Relaxed structures: Fm-3m K2S(110) on P63/mmc Mg3BN3(10-10)

3 cells of K2S(110) on 2 of Mg3BN3(10-10), with [001] along [1-210]; the film is strained by +2.3% and −4.4% in the plane and +0.8% along its normal. The learned potential PET-MAD placed the film on the substrate, for up to three pairs of terminations. DFT then relaxed up to 6 Å on each side of the interface, with the rest of the substrate held and the rest of the film rigid, and the same atoms of each slab alone.

The interface (24 B, 42 K, 72 Mg, 72 N and 21 S atoms), relaxed in r2SCAN+rVV10:
231
Lattice="7.0422 0 0 0 15.99 0 0 0 48" pbc="T T F"
Mg 3.517 2.034 6.595
Mg 7.038 2.034 6.595
N 3.517 3.999 6.598
N 7.038 3.999 6.598
Mg 3.52 5.965 6.604
Mg 7.041 5.965 6.604
N 1.758 1.241 7.388
N 5.279 1.241 7.388
N 1.761 6.767 7.388
N 5.282 6.767 7.388
Mg 1.758 3.993 7.526
Mg 5.279 3.993 7.526
B 1.76 8.129 7.455
B 5.281 8.129 7.455
B 1.76 15.868 7.459
B 5.281 15.868 7.459
N 1.76 9.441 7.603
N 5.281 9.441 7.603
N 1.761 14.557 7.606
N 5.282 14.557 7.606
Mg 1.76 11.977 7.669
Mg 5.281 11.977 7.669
Mg 0 9.927 8.538
Mg 3.521 9.927 8.538
N -0.001 11.991 8.515
N 3.52 11.991 8.515
Mg 0 14.053 8.529
Mg 3.522 14.053 8.529
Mg 1.759 1.943 9.498
Mg 5.28 1.943 9.498
N 1.76 3.998 9.548
N 5.281 3.998 9.548
Mg 1.761 6.052 9.496
Mg 5.282 6.052 9.496
N 0.001 1.329 10.53
N 3.522 1.329 10.53
N 0.001 6.664 10.53
N 3.522 6.664 10.53
Mg 0 3.997 10.554
Mg 3.521 3.997 10.554
B 3.52 8.004 10.56
B 7.041 8.004 10.56
N 0.001 9.34 10.589
N 3.522 9.34 10.589
Mg 0.001 11.994 10.571
Mg 3.522 11.994 10.571
N 0 14.641 10.586
N 3.521 14.641 10.586
B 3.52 15.978 10.557
B 7.041 15.978 10.557
Mg 1.761 9.959 11.568
Mg 5.282 9.959 11.568
N 1.761 11.992 11.568
N 5.282 11.992 11.568
Mg 1.761 14.026 11.568
Mg 5.282 14.026 11.568
Mg 0 1.964 12.585
Mg 3.521 1.964 12.585
N 0 3.997 12.585
N 3.521 3.997 12.585
Mg 0 6.031 12.585
Mg 3.521 6.031 12.585
B 1.761 0 13.601
B 5.282 0 13.601
N 1.761 1.339 13.601
N 5.282 1.339 13.601
Mg 1.761 3.997 13.601
Mg 5.282 3.997 13.601
N 1.761 6.655 13.601
N 5.282 6.655 13.601
B 1.761 7.995 13.601
B 5.282 7.995 13.601
N 1.761 9.334 13.601
N 5.282 9.334 13.601
Mg 1.761 11.992 13.601
Mg 5.282 11.992 13.601
N 1.761 14.65 13.601
N 5.282 14.65 13.601
Mg 0 9.959 14.618
Mg 3.521 9.959 14.618
N 0 11.992 14.618
N 3.521 11.992 14.618
Mg 0 14.026 14.618
Mg 3.521 14.026 14.618
Mg 1.761 1.964 15.634
Mg 5.282 1.964 15.634
N 1.761 3.997 15.634
N 5.282 3.997 15.634
Mg 1.761 6.031 15.634
Mg 5.282 6.031 15.634
B 0 0 16.651
B 3.521 0 16.651
N 0 1.339 16.651
N 3.521 1.339 16.651
Mg 0 3.997 16.651
Mg 3.521 3.997 16.651
N 0 6.655 16.651
N 3.521 6.655 16.651
B 0 7.995 16.651
B 3.521 7.995 16.651
N 0 9.334 16.651
N 3.521 9.334 16.651
Mg 0 11.992 16.651
Mg 3.521 11.992 16.651
N 0 14.65 16.651
N 3.521 14.65 16.651
Mg 1.761 9.959 17.667
Mg 5.282 9.959 17.667
N 1.761 11.992 17.667
N 5.282 11.992 17.667
Mg 1.761 14.026 17.667
Mg 5.282 14.026 17.667
Mg 0.032 1.966 18.685
Mg 3.539 1.964 18.692
N 0.038 3.996 18.717
N 3.533 3.997 18.701
Mg 0.027 6.027 18.698
Mg 3.533 6.029 18.68
B 1.761 0.04 19.711
B 5.294 0.021 19.685
N 1.785 1.379 19.727
N 5.314 1.359 19.687
Mg 5.298 3.993 19.716
N 1.787 6.627 19.719
N 5.296 6.635 19.69
B 1.754 7.966 19.709
B 5.282 7.972 19.689
N 1.718 9.307 19.691
N 5.27 9.313 19.684
Mg 1.729 11.994 19.688
Mg 5.27 12 19.688
N 1.739 14.688 19.685
N 5.275 14.671 19.68
Mg 1.798 3.985 19.776
Mg 3.5 9.959 20.613
N 3.495 12.007 20.657
N 7.023 11.988 20.699
Mg 3.515 14.049 20.696
Mg 7.023 14.048 20.669
Mg 7 9.933 20.752
Mg 5.405 1.941 21.742
Mg 5.194 6.051 21.747
Mg 1.763 1.951 21.803
N 5.305 3.994 21.764
Mg 1.926 6.054 21.78
N 1.869 3.999 21.912
Mg 0.021 4.295 22.615
B 3.549 0.149 22.71
N 0.058 1.219 22.702
N 3.595 1.476 22.733
N 0.041 6.457 22.732
N 3.566 6.854 22.663
B 3.523 8.173 22.668
N 3.465 9.52 22.675
Mg 3.539 11.81 22.674
Mg 6.934 12.182 22.713
N 3.486 14.792 22.667
B 0.015 15.884 22.738
B 0.005 7.79 22.767
N 6.999 9.14 22.78
N 7.014 14.532 22.775
Mg 3.671 3.711 22.953
Mg 1.649 10.045 23.486
Mg 1.831 13.946 23.49
N 1.71 11.995 23.742
N 5.229 11.991 23.733
Mg 5.26 9.969 23.819
Mg 5.125 14.01 23.802
S 4.499 3.978 25.411
K 2.911 6.651 25.426
K 6.341 1.439 25.456
K 2.869 1.312 25.552
K 6.365 6.521 25.587
S 4.83 9.104 26.033
K 3.4 11.948 26.023
K 6.762 12.05 25.966
S 4.753 14.853 26.036
S 1.211 6.562 28.247
S 1.189 1.391 28.258
K 2.968 3.983 28.275
K 6.429 3.965 28.254
K 2.98 9.211 28.442
K 6.605 14.697 28.448
K 6.641 9.269 28.462
S 1.341 11.972 28.506
K 2.945 14.718 28.471
K 3.037 1.313 30.994
K 6.54 1.312 30.993
S 4.789 3.976 30.995
K 3.037 6.643 30.994
K 6.54 6.642 30.993
S 4.789 9.306 30.995
K 3.037 11.973 30.994
K 6.54 11.972 30.993
S 4.789 14.636 30.995
S 1.268 1.311 33.619
K 3.019 3.977 33.618
K 6.558 3.978 33.618
S 1.268 6.641 33.619
K 3.019 9.307 33.618
K 6.558 9.307 33.618
S 1.268 11.971 33.619
K 3.019 14.637 33.618
K 6.558 14.637 33.618
K 3.037 1.313 36.242
K 6.54 1.312 36.242
S 4.789 3.976 36.243
K 3.037 6.643 36.242
K 6.54 6.642 36.242
S 4.789 9.306 36.243
K 3.037 11.973 36.242
K 6.54 11.972 36.242
S 4.789 14.636 36.243
K 3.002 3.979 38.811
K 6.577 3.979 38.816
K 3.002 9.309 38.811
K 6.577 9.309 38.816
K 3.002 14.639 38.811
K 6.577 14.639 38.816
S 1.265 1.314 38.913
S 1.265 6.644 38.913
S 1.265 11.974 38.913
S 4.783 3.979 41.319
S 4.783 9.309 41.319
S 4.783 14.639 41.319
K 6.429 1.315 41.445
K 6.429 6.646 41.445
K 6.429 11.976 41.445
K 3.135 1.318 41.452
K 3.135 6.648 41.452
K 3.135 11.978 41.452

The strained slab of Fm-3m K2S(110) alone (42 K and 21 S atoms), relaxed in r2SCAN+rVV10:
63
Lattice="7.0422 0 0 0 15.99 0 0 0 28.8" pbc="T T F"
K 3.145 1.316 6.568
K 6.439 1.307 6.582
K 3.15 6.64 6.573
K 6.443 6.642 6.573
K 3.147 11.975 6.576
K 6.443 11.969 6.578
S 4.795 3.976 6.698
S 4.795 9.305 6.705
S 4.794 14.635 6.706
S 1.276 1.311 9.105
S 1.274 6.64 9.102
S 1.276 11.97 9.108
K 3.006 3.974 9.2
K 6.588 3.978 9.198
K 3.007 9.307 9.201
K 6.592 9.304 9.195
K 2.999 14.641 9.202
K 6.596 14.632 9.203
K 3.048 1.31 11.774
K 6.551 1.31 11.774
S 4.8 3.973 11.775
K 3.048 6.64 11.774
K 6.551 6.64 11.774
S 4.8 9.303 11.775
K 3.048 11.97 11.774
K 6.551 11.97 11.774
S 4.8 14.633 11.775
S 1.279 1.308 14.399
K 3.03 3.975 14.398
K 6.569 3.975 14.398
S 1.279 6.638 14.399
K 3.03 9.305 14.398
K 6.569 9.305 14.398
S 1.279 11.968 14.399
K 3.03 14.635 14.398
K 6.569 14.635 14.398
K 3.048 1.31 17.022
K 6.551 1.31 17.022
S 4.8 3.973 17.023
K 3.048 6.64 17.022
K 6.551 6.64 17.022
S 4.8 9.303 17.023
K 3.048 11.97 17.022
K 6.551 11.97 17.022
S 4.8 14.633 17.023
K 3.012 3.976 19.591
K 6.588 3.977 19.596
K 3.012 9.306 19.591
K 6.588 9.307 19.596
K 3.012 14.636 19.591
K 6.588 14.636 19.596
S 1.275 1.312 19.694
S 1.275 6.642 19.694
S 1.275 11.972 19.694
S 4.794 3.977 22.099
S 4.794 9.307 22.099
S 4.794 14.637 22.099
K 3.145 1.316 22.232
K 6.44 1.313 22.225
K 3.145 6.646 22.232
K 6.44 6.643 22.225
K 3.145 11.976 22.232
K 6.44 11.973 22.225
